Relaxed point defects in KYTe2 (R-3m)

Each is one defect in a periodic cell, named by the atoms that it adds and removes. Nearby atoms may have rearranged, and its site needn't be the most stable one. Unless it was free, the lattice is the bulk crystal's, which may come from another functional.

K in place of one Te atom (K13Te23Y12, charge +3), relaxed in r2SCAN+rVV10:
48
Lattice="-8.9285 2.5774 -8.1009 -2.2321 -9.021 -8.1009 -11.1606 1.2887 8.1009" pbc="T T T"
Y -11.136 -3.412 -12.453
K -11.256 -6.399 -10.556
Te -6.797 -6.517 -10.394
Te -13.29 -2.646 -10.441
Te -9.048 -2.627 -10.401
K -4.469 -5.188 -8.085
K -22.298 -5.145 -8.077
K -17.864 -5.126 -8.102
K -11.14 -1.25 -8.058
K -6.73 -1.277 -8.082
K -8.744 -5.053 -7.898
K -13.611 -5.017 -7.898
Te -13.658 -0.158 -5.912
Te -8.91 -7.752 -5.765
Te -11.168 -3.844 -5.767
Te -15.729 -3.864 -5.667
Te -6.608 -3.815 -5.7
Te -4.345 -7.789 -5.611
Te -20.177 -3.919 -5.595
Te -8.919 0.128 -5.608
Y -11.566 1.047 -4.379
Y -6.313 1.086 -4.319
Y -11.138 -6.433 -4.062
Y -6.685 -6.431 -4.058
Y -8.912 -2.579 -4.054
Y -15.547 -6.443 -3.991
Y -13.456 -2.645 -4.002
Y -4.427 -2.555 -3.955
Y -15.708 1.266 -4.005
Y -17.896 -2.596 -3.924
Te -8.924 -5.159 -2.362
Te -11.124 -1.203 -2.389
Te -13.286 2.568 -2.39
Te -13.363 -5.16 -2.29
Te -15.64 -1.296 -2.275
Te -2.202 -1.271 -2.283
Te -6.701 -1.187 -2.332
Te -17.838 2.602 -2.29
K -13.298 0.066 -0.16
K -6.814 -3.938 -0.086
K -11.133 -3.887 -0.005
K -4.419 -0.003 0.045
K -8.916 -0.242 0.187
Te -13.364 -2.305 2.2
Te -15.395 1.187 2.216
Te -11.126 1.313 2.327
Te -8.977 -2.66 2.43
Y -11.118 -1.214 4.108

K in place of one Te atom (K13Te23Y12, charge +2, atomic moments summing to 0.5 μB), relaxed in r2SCAN+rVV10:
48
Lattice="-8.9285 2.5774 -8.1009 -2.2321 -9.021 -8.1009 -11.1606 1.2887 8.1009" pbc="T T T"
Y -11.155 -3.708 -12.384
Te -13.32 -2.659 -10.458
Te -6.816 -6.501 -10.406
Te -9.042 -2.653 -10.406
K -11.208 -6.381 -9.369
K -17.858 -5.145 -8.135
K -11.175 -1.262 -8.112
K -8.599 -4.973 -7.902
K -13.753 -4.95 -7.909
Te -8.942 -7.735 -5.84
Te -4.45 -7.732 -5.802
Te -20.089 -3.868 -5.772
Te -11.173 -3.883 -5.847
Te -13.495 -0.058 -5.849
Te -8.924 0.006 -5.807
Te -15.727 -3.821 -5.657
Te -6.582 -3.803 -5.691
Y -11.297 1.203 -4.306
Y -6.576 1.215 -4.262
Y -11.145 -6.436 -4.092
Y -6.684 -6.443 -4.086
Y -8.923 -2.572 -4.089
Y -15.616 -6.436 -4.034
Y -13.406 -2.589 -4.039
Y -4.415 -2.549 -3.982
Y -15.64 1.283 -4.039
Y -17.916 -2.606 -3.942
Te -13.375 -5.15 -2.356
Te -8.917 -5.152 -2.385
Te -11.11 -1.195 -2.387
Te -6.725 -1.205 -2.358
Te -17.843 2.586 -2.355
Te -13.274 2.574 -2.385
Te -15.621 -1.284 -2.32
Te -2.188 -1.264 -2.324
K -6.748 -3.899 -0.054
K -13.362 0.023 -0.079
K -13.36 -7.714 -0.018
K -15.612 -3.871 -0.031
K -11.146 -3.871 -0.038
K -17.855 0.013 -0.027
K -4.449 -0.023 -0.011
K -8.928 -0.378 0.171
Te -13.374 -2.478 2.264
Te -15.539 1.257 2.277
Te -11.143 1.304 2.275
Te -8.938 -2.679 2.433
Y -11.147 -1.28 4.062

K in place of one Y atom (K13Te24Y11, charge -2), relaxed in r2SCAN+rVV10:
48
Lattice="-8.9285 2.5774 -8.1009 -2.2321 -9.021 -8.1009 -11.1606 1.2887 8.1009" pbc="T T T"
Y -11.155 -3.871 -12.155
Te -6.728 -6.436 -10.452
Te -8.934 -2.611 -10.453
Te -11.16 -6.445 -10.425
Te -13.352 -2.581 -10.441
K -17.879 -5.15 -8.156
K -13.367 -5.162 -8.052
K -8.963 -5.179 -8.053
K -4.549 -5.138 -8.071
K -6.723 -1.375 -8.071
K -15.526 -1.234 -8.066
K -11.131 -1.207 -8.138
Te -8.741 -7.827 -5.852
Te -11.147 -3.662 -5.857
Te -4.429 -7.743 -5.754
Te -20.086 -3.866 -5.784
Te -15.637 -3.857 -5.794
Te -8.919 0.031 -5.756
Te -6.703 -3.871 -5.744
Te -13.373 0.009 -5.733
Y -15.589 -6.433 -4.074
K -11.159 -6.445 -4.053
Y -17.861 -2.582 -4.064
Y -13.369 -2.612 -4.054
Y -4.462 -2.579 -4.055
Y -15.643 1.32 -4.053
Y -6.697 1.291 -4.054
Y -6.729 -6.457 -4.032
Y -8.956 -2.603 -4.033
Y -11.153 1.29 -4.043
Te -15.64 -1.301 -2.375
Te -2.223 -1.288 -2.363
Te -13.576 -5.062 -2.254
Te -11.157 -1.271 -2.311
Te -6.675 -1.257 -2.34
Te -17.866 2.369 -2.251
Te -13.376 2.567 -2.311
Te -8.743 -5.05 -2.235
K -13.354 -7.713 -0.055
K -11.165 -3.892 -0.057
K -13.487 -0.058 -0.042
K -4.374 -0.019 -0.035
K -8.919 0.024 0.05
Te -11.342 1.182 2.229
Te -13.409 -2.613 2.332
Te -8.928 -2.596 2.307
Te -15.661 1.289 2.333
Y -11.131 -1.266 4.026

Y in place of one Te atom (K12Te23Y13, charge +1, atomic moments summing to 1.5 μB), loosely relaxed in r2SCAN+rVV10:
48
Lattice="-8.9285 2.5774 -8.1009 -2.2321 -9.021 -8.1009 -11.1606 1.2887 8.1009" pbc="T T T"
Y -10.901 -3.539 -12.466
Y -12.362 -5.751 -10.657
Te -13.262 -2.704 -10.479
Te -6.749 -6.444 -10.369
Te -8.923 -2.537 -10.406
K -17.787 -5.203 -8.109
K -8.968 -5.165 -8.079
K -4.434 -5.2 -8.069
K -11.14 -1.343 -8.096
K -13.582 -4.996 -7.689
Te -13.57 -0.172 -5.898
Te -8.885 -7.758 -5.752
Te -19.975 -3.889 -5.785
Te -6.647 -3.895 -5.759
Te -8.83 -0.102 -5.815
Te -11.138 -3.876 -5.709
Te -4.292 -7.834 -5.615
Te -15.717 -3.853 -5.636
Y -11.279 0.893 -4.378
Y -6.678 -6.449 -4.077
Y -15.593 1.263 -4.056
Y -15.651 -6.463 -3.962
Y -11.131 -6.464 -4.031
Y -13.411 -2.656 -3.98
Y -8.871 -2.623 -4.033
Y -4.435 -2.571 -4.03
Y -17.86 -2.539 -3.96
Y -6.73 1.303 -4.018
Te -13.205 2.548 -2.39
Te -13.366 -5.2 -2.277
Te -8.884 -5.212 -2.336
Te -15.577 -1.281 -2.287
Te -11.123 -1.325 -2.339
Te -6.669 -1.287 -2.315
Te -2.216 -1.313 -2.282
Te -17.78 2.565 -2.313
K -6.775 -3.933 -0.06
K -11.101 -3.871 -0.009
K -17.772 -0.033 0.006
K -8.91 0.031 0.007
K -4.412 -0.003 0.046
K -13.344 0.117 -0.048
K -20.011 3.812 0.02
Te -13.355 -2.328 2.201
Te -8.921 -2.567 2.364
Te -15.636 1.316 2.393
Te -11.154 1.32 2.377
Y -11.101 -1.219 4.08

Y in place of one Te atom (K12Te23Y13, charge +3, atomic moments summing to 1.2 μB), loosely relaxed in r2SCAN+rVV10:
48
Lattice="-8.9285 2.5774 -8.1009 -2.2321 -9.021 -8.1009 -11.1606 1.2887 8.1009" pbc="T T T"
Y -10.804 -3.113 -12.359
Y -11.983 -5.954 -11.611
Te -13.181 -2.848 -10.553
Te -6.621 -6.431 -10.29
Te -8.811 -2.408 -10.328
K -15.74 -1.504 -8.196
K -17.854 -5.178 -8.061
K -8.94 -5.146 -8.103
K -11.118 -1.277 -8.062
K -8.876 2.496 -8.09
K -6.651 -1.195 -7.994
K -13.458 -5.037 -7.887
Te -13.7 -0.272 -5.975
Te -4.424 -7.71 -5.914
Te -8.919 -7.774 -5.814
Te -6.679 -3.805 -5.76
Te -15.755 -3.937 -5.695
Te -11.13 -3.826 -5.738
Te -20.269 -3.962 -5.423
Te -8.945 0.201 -5.422
Y -6.686 -6.436 -4.212
Y -11.636 0.617 -4.244
Y -11.117 -6.436 -4.077
Y -15.683 1.257 -4.118
Y -15.58 -6.479 -3.953
Y -13.502 -2.781 -4.005
Y -8.907 -2.641 -3.969
Y -4.437 -2.56 -4.036
Y -17.828 -2.563 -3.917
Y -6.469 1.159 -3.826
Te -13.049 2.594 -2.477
Te -8.876 -5.259 -2.373
Te -13.352 -5.244 -2.27
Te -2.202 -1.341 -2.305
Te -15.586 -1.232 -2.311
Te -17.73 2.616 -2.31
Te -11.233 -1.496 -2.246
Te -6.648 -1.414 -2.232
K -13.374 0.233 -0.106
K -15.545 -3.757 0.008
K -4.444 -0.072 0.017
K -8.955 -0.037 -0.024
K -11.129 -4.048 0.059
Te -13.314 -2.162 2.132
Te -8.969 -2.631 2.343
Te -11.124 1.368 2.32
Te -15.594 1.31 2.404
Y -11.025 -1.095 4.069

Y in place of one Te atom (K12Te23Y13, charge +5), loosely relaxed in r2SCAN+rVV10:
48
Lattice="-8.9285 2.5774 -8.1009 -2.2321 -9.021 -8.1009 -11.1606 1.2887 8.1009" pbc="T T T"
Y -11.074 -3.132 -12.344
Y -11.291 -6.414 -11.976
Te -13.317 -2.68 -10.454
Te -8.965 -2.551 -10.359
Te -6.689 -6.473 -10.337
K -17.825 -5.177 -8.096
K -11.181 -1.275 -8.077
K -8.837 -5.095 -7.966
K -13.517 -5.064 -7.937
Te -13.767 -0.225 -5.972
Te -8.905 -7.752 -5.774
Te -11.16 -3.829 -5.762
Te -15.739 -3.901 -5.675
Te -6.652 -3.828 -5.701
Te -4.33 -7.79 -5.59
Te -8.914 0.191 -5.472
Te -20.254 -3.972 -5.41
Y -11.812 0.881 -4.338
Y -11.15 -6.436 -4.076
Y -6.074 0.977 -4.145
Y -15.493 -6.455 -3.969
Y -6.783 -6.406 -4.043
Y -13.468 -2.701 -4.017
Y -8.943 -2.675 -4.005
Y -4.445 -2.573 -3.954
Y -15.753 1.283 -4.034
Y -17.793 -2.535 -3.868
Te -11.144 -1.247 -2.38
Te -13.284 2.584 -2.411
Te -13.344 -5.166 -2.263
Te -8.969 -5.195 -2.319
Te -15.583 -1.255 -2.265
Te -6.715 -1.264 -2.299
Te -2.22 -1.291 -2.273
Te -17.817 2.621 -2.272
K -13.24 0.132 -0.171
K -6.876 -4.006 -0.084
K -11.152 -3.853 0.001
K -15.594 -3.826 0.025
K -17.835 0.018 0.033
K -4.455 -0.031 0.028
K -8.927 -0.157 0.145
Te -13.35 -2.204 2.173
Te -15.345 1.163 2.217
Te -11.114 1.324 2.334
Te -9.005 -2.658 2.413
Y -11.086 -1.153 4.124
K -11.13 1.284 8.069

Y in place of one Te atom (K12Te23Y13, charge -1), relaxed in r2SCAN+rVV10:
48
Lattice="-8.9285 2.5774 -8.1009 -2.2321 -9.021 -8.1009 -11.1606 1.2887 8.1009" pbc="T T T"
Te -13.22 -5.268 -13.671
Y -10.942 -3.532 -12.451
Y -12.397 -5.763 -10.627
Te -13.247 -2.706 -10.505
Te -6.742 -6.439 -10.39
Te -8.894 -2.508 -10.431
K -17.796 -5.221 -8.114
K -4.433 -5.208 -8.073
K -8.955 -5.134 -8.116
K -11.128 -1.343 -8.121
K -13.583 -4.971 -7.719
Te -13.545 -0.181 -5.947
Te -8.906 -7.738 -5.802
Te -19.982 -3.885 -5.772
Te -6.665 -3.904 -5.777
Te -8.843 -0.124 -5.834
Te -15.707 -3.851 -5.661
Te -11.132 -3.888 -5.743
Y -11.287 0.903 -4.351
Y -6.682 -6.464 -4.065
Y -8.871 -2.619 -4.05
Y -4.433 -2.615 -4.051
Y -15.532 1.285 -4.084
Y -15.661 -6.466 -3.99
Y -11.12 -6.475 -4.043
Y -13.387 -2.622 -4.007
Y -17.841 -2.519 -3.996
Y -6.773 1.297 -4.001
Te -13.204 2.522 -2.43
Te -13.367 -5.194 -2.299
Te -8.893 -5.217 -2.332
Te -15.579 -1.284 -2.294
Te -11.119 -1.344 -2.319
Te -6.66 -1.308 -2.3
Te -2.208 -1.297 -2.305
Te -17.783 2.553 -2.324
K -6.771 -3.935 -0.071
K -13.347 0.121 -0.066
K -11.105 -3.884 -0.006
K -17.77 -0.036 0
K -8.912 0.013 -0.021
K -4.404 -0.002 0.042
K -20.023 3.815 0.023
Te -13.339 -2.343 2.166
Te -8.909 -2.563 2.33
Te -11.158 1.331 2.348
Te -15.653 1.308 2.376
Y -11.103 -1.224 4.046

Y in place of one Te atom (K12Te23Y13, charge -3), relaxed in r2SCAN+rVV10:
48
Lattice="-8.9285 2.5774 -8.1009 -2.2321 -9.021 -8.1009 -11.1606 1.2887 8.1009" pbc="T T T"
Y -11.175 -3.981 -12.179
Te -6.713 -6.464 -10.396
Te -13.343 -2.612 -10.403
Te -8.97 -2.59 -10.408
K -17.788 -5.169 -8.134
K -8.985 -5.189 -8.113
K -11.147 -1.275 -8.127
K -13.494 -4.856 -7.775
Te -4.465 -7.606 -6.001
Te -13.536 -0.088 -5.961
Te -8.818 -0.047 -5.966
Te -20.058 -3.854 -5.806
Te -6.683 -3.86 -5.793
Te -8.867 -7.708 -5.749
Te -15.685 -3.812 -5.673
Te -11.102 -3.819 -5.731
Y -11.2 1.285 -4.595
Y -11.14 -6.432 -4.052
Y -6.591 -6.447 -4.093
Y -4.456 -2.589 -4.054
Y -8.87 -2.487 -4.078
Y -6.778 1.34 -4.062
Y -15.641 -6.429 -4.05
Y -17.9 -2.604 -3.962
Y -13.313 -2.48 -4.024
Y -15.504 1.314 -4.04
Te -8.884 -5.128 -2.362
Te -11.047 -1.027 -2.357
Te -17.792 2.588 -2.352
Te -13.127 2.552 -2.362
Te -13.347 -5.101 -2.346
Te -2.203 -1.275 -2.344
Te -15.568 -1.243 -2.32
Te -6.684 -1.244 -2.315
Y -10.008 1.985 -1.94
K -13.329 -7.695 -0.071
K -6.774 -3.914 -0.059
K -15.617 -3.776 -0.07
K -17.791 -0.031 -0.062
K -11.138 -3.806 -0.034
K -13.399 -0.006 0.049
K -4.45 -0.001 -0.034
K -8.722 -0.233 0.287
Te -13.381 -2.608 2.323
Te -15.64 1.302 2.328
Te -11.128 1.304 2.275
Te -8.911 -2.659 2.421
Y -11.156 -1.311 4.045

Y in place of one Te atom (K12Te23Y13, charge +2, atomic moments summing to 0.9 μB), loosely relaxed in r2SCAN+rVV10:
48
Lattice="-8.9285 2.5774 -8.1009 -2.2321 -9.021 -8.1009 -11.1606 1.2887 8.1009" pbc="T T T"
Y -10.899 -3.516 -12.503
Y -12.438 -5.694 -10.648
Te -13.267 -2.706 -10.466
Te -6.732 -6.454 -10.357
Te -8.947 -2.552 -10.406
K -17.794 -5.191 -8.108
K -8.923 -5.157 -8.066
K -4.427 -5.19 -8.075
K -11.131 -1.324 -8.087
K -13.606 -4.983 -7.655
Te -13.59 -0.171 -5.9
Te -8.892 -7.765 -5.764
Te -6.637 -3.881 -5.759
Te -8.819 -0.051 -5.761
Te -19.998 -3.92 -5.746
Te -11.133 -3.873 -5.728
Te -4.293 -7.83 -5.608
Te -15.735 -3.852 -5.625
Y -11.312 0.881 -4.405
Y -6.695 -6.44 -4.113
Y -15.639 1.251 -4.067
Y -15.622 -6.457 -3.954
Y -11.129 -6.461 -4.034
Y -13.42 -2.659 -3.98
Y -8.87 -2.625 -4.03
Y -4.429 -2.556 -4.034
Y -6.606 1.239 -4.033
Y -17.863 -2.546 -3.934
Te -11.127 -1.316 -2.352
Te -13.206 2.555 -2.387
Te -13.357 -5.198 -2.277
Te -8.875 -5.215 -2.348
Te -15.58 -1.271 -2.286
Te -6.653 -1.302 -2.312
Te -2.217 -1.316 -2.284
Te -17.781 2.567 -2.311
K -6.787 -3.946 -0.055
K -13.338 0.112 -0.062
K -11.097 -3.881 -0.021
K -17.79 -0.024 0.007
K -8.907 -0.023 0.02
K -4.404 -0.007 0.049
K -20.015 3.814 0.013
Te -13.357 -2.314 2.196
Te -8.939 -2.592 2.37
Te -15.59 1.304 2.369
Te -11.143 1.319 2.361
Y -11.103 -1.216 4.087

Y in place of one Te atom (K12Te23Y13, charge +4, atomic moments summing to 0.8 μB), loosely relaxed in r2SCAN+rVV10:
48
Lattice="-8.9285 2.5774 -8.1009 -2.2321 -9.021 -8.1009 -11.1606 1.2887 8.1009" pbc="T T T"
Y -10.701 -3.003 -12.257
Y -12.165 -5.828 -11.923
Te -13.173 -2.888 -10.606
Te -6.649 -6.483 -10.276
Te -8.747 -2.36 -10.225
K -15.769 -1.499 -8.196
K -17.792 -5.186 -8.096
K -11.159 -1.281 -8.066
K -8.89 2.495 -8.082
K -8.85 -5.085 -8.018
K -13.493 -5.002 -7.875
Te -4.592 -7.636 -6.128
Te -13.729 -0.302 -5.97
Te -8.96 -7.783 -5.836
Te -6.667 -3.76 -5.753
Te -15.791 -3.942 -5.664
Te -11.139 -3.81 -5.743
Te -20.362 -3.984 -5.278
Te -8.959 0.288 -5.312
Y -6.733 -6.416 -4.267
Y -11.679 0.523 -4.197
Y -11.122 -6.425 -4.077
Y -15.702 1.253 -4.13
Y -13.519 -2.808 -3.999
Y -8.921 -2.653 -3.967
Y -4.401 -2.588 -4.04
Y -6.305 1.064 -3.962
Y -15.542 -6.481 -3.929
Y -17.814 -2.571 -3.837
Te -12.988 2.614 -2.526
Te -8.873 -5.259 -2.382
Te -13.347 -5.253 -2.251
Te -6.661 -1.398 -2.27
Te -2.202 -1.351 -2.292
Te -15.56 -1.205 -2.302
Te -17.706 2.642 -2.295
Te -11.232 -1.561 -2.208
K -13.31 0.234 -0.14
K -15.528 -3.675 -0.021
K -4.523 -0.154 -0.011
K -11.139 -4.111 0.093
K -8.986 -0.19 0.064
K -17.762 0.142 0.126
Te -13.277 -2.148 2.136
Te -15.475 1.266 2.342
Te -11.113 1.383 2.319
Te -9.004 -2.689 2.396
Y -11.003 -1.056 4.098

Y in place of one K atom (K11Te24Y13, charge +2), relaxed in r2SCAN+rVV10:
48
Lattice="-8.9285 2.5774 -8.1009 -2.2321 -9.021 -8.1009 -11.1606 1.2887 8.1009" pbc="T T T"
Y -11.154 -3.857 -12.229
Te -11.163 -6.444 -10.549
Te -6.756 -6.421 -10.472
Te -13.394 -2.628 -10.502
Te -8.938 -2.643 -10.473
K -17.721 -5.156 -8.102
K -13.368 -5.199 -8.101
K -8.976 -5.183 -8.098
K -4.508 -5.082 -8.103
K -11.231 -1.411 -8.102
K -6.654 -1.364 -8.103
Te -4.365 -7.799 -6.011
Te -20.188 -3.924 -6.019
Te -8.934 0.116 -6.011
Te -6.691 -3.864 -5.776
Te -13.431 -0.022 -5.753
Te -8.984 -7.751 -5.708
Te -15.582 -3.892 -5.703
Te -11.204 -3.906 -5.706
Y -6.721 -6.438 -4.095
Y -17.842 -2.569 -4.075
Y -8.934 -2.601 -4.095
Y -11.158 1.289 -4.135
Y -6.685 1.29 -4.127
Y -15.637 -6.447 -3.977
Y -11.164 -6.446 -3.969
Y -13.389 -2.555 -4.009
Y -4.481 -2.588 -4.03
Y -15.604 1.281 -4.009
Te -8.892 -5.134 -2.351
Te -11.119 -1.252 -2.397
Te -6.74 -1.265 -2.401
Te -13.339 2.594 -2.396
Te -15.631 -1.293 -2.328
Te -13.388 -5.276 -2.093
Te -2.132 -1.235 -2.084
Te -17.96 2.641 -2.094
K -6.697 -3.867 -0.002
K -11.091 -3.748 -0.002
K -13.347 0.026 -0.006
K -8.954 0.042 -0.002
K -4.603 -0.001 -0.002
Y -0.001 -0.001 -0.002
Te -13.385 -2.515 2.369
Te -8.929 -2.529 2.397
Te -15.567 1.264 2.369
Te -11.158 1.286 2.446
Y -11.168 -1.301 4.123

Te in place of one Y atom (K23Te47Y22, charge +1), relaxed in r2SCAN+rVV10:
92
Lattice="13.3927 -2.5774 8.1009 11.1606 11.5984 0 0 2.5774 16.2018" pbc="T T T"
Te 2.235 1.29 2.335
Te 8.932 5.15 2.338
Te 11.161 9.022 2.335
Y 4.468 2.58 4.049
Y 13.392 10.311 4.05
Y 8.923 2.58 4.051
Y 6.693 6.441 4.05
Y 11.158 6.445 4.053
Te 4.47 -0.001 5.761
Te 8.933 -0.011 5.775
Te 6.701 3.865 5.762
Te 11.159 3.86 5.76
Te 8.924 7.731 5.765
Te 13.397 7.731 5.765
Te 17.862 7.734 5.777
Te 11.164 11.598 5.767
K 13.394 -2.564 8.121
K 2.249 1.298 8.076
K 6.703 1.293 8.094
K 11.169 1.295 8.105
K 15.62 1.293 8.107
K 8.932 5.147 8.094
K 13.384 5.149 8.098
K 17.851 5.149 8.108
K 4.468 5.158 8.084
K 11.157 9.006 8.081
K 15.62 9.029 8.089
K 20.091 9.015 8.114
Te 11.155 -1.288 10.437
Te 4.471 2.585 10.438
Te 8.929 2.577 10.439
Te 13.393 2.584 10.442
Te 17.852 2.579 10.438
Te 11.157 6.445 10.441
Te 20.084 6.446 10.441
Te 6.692 6.456 10.427
Te 15.621 6.456 10.426
Te 17.851 10.31 10.429
Te 8.972 10.336 10.484
Te 13.344 10.338 10.481
Y 13.395 -0.001 12.149
Y 2.253 3.905 12.149
Y 6.707 3.865 12.146
Y 11.162 3.861 12.146
Y 15.671 11.6 12.149
Y 8.937 0 12.152
Y 15.631 3.863 12.15
Y 8.905 7.691 12.154
Y 13.413 7.695 12.151
Y 17.861 7.73 12.156
Y 22.324 7.731 12.152
Te 11.16 11.596 12.153
Te 11.158 9.076 13.825
Te 13.348 12.863 13.82
Te 6.688 1.299 13.875
Te 11.159 1.292 13.865
Te 15.622 1.293 13.862
Te 4.467 5.14 13.873
Te 8.937 5.161 13.883
Te 13.387 5.162 13.874
Te 17.853 5.161 13.863
Te 6.691 9.016 13.866
Te 15.622 9.026 13.862
Te 20.087 9.025 13.865
K 4.463 2.575 16.222
K 8.928 2.573 16.209
K 13.39 2.572 16.187
K 6.692 6.442 16.218
K 11.165 6.447 16.217
K 15.625 6.448 16.196
K 20.091 6.447 16.182
K 8.913 10.302 16.228
K 13.403 10.305 16.223
K 17.858 10.31 16.202
K 22.313 10.316 16.181
Te 6.701 3.862 18.54
Te 11.168 3.86 18.529
Te 15.616 3.86 18.524
Te 13.395 7.729 18.54
Te 17.864 7.722 18.528
Te 15.628 11.593 18.54
Te 20.093 11.592 18.542
Te 13.394 -0.057 18.581
Y 6.693 1.291 20.248
Y 11.141 1.327 20.252
Y 13.39 5.16 20.258
Y 17.847 5.156 20.259
Y 15.617 9.02 20.254
Y 20.04 9.021 20.258
Te 22.368 10.283 21.925
Te 13.394 2.575 21.964
Te 15.624 6.442 21.967
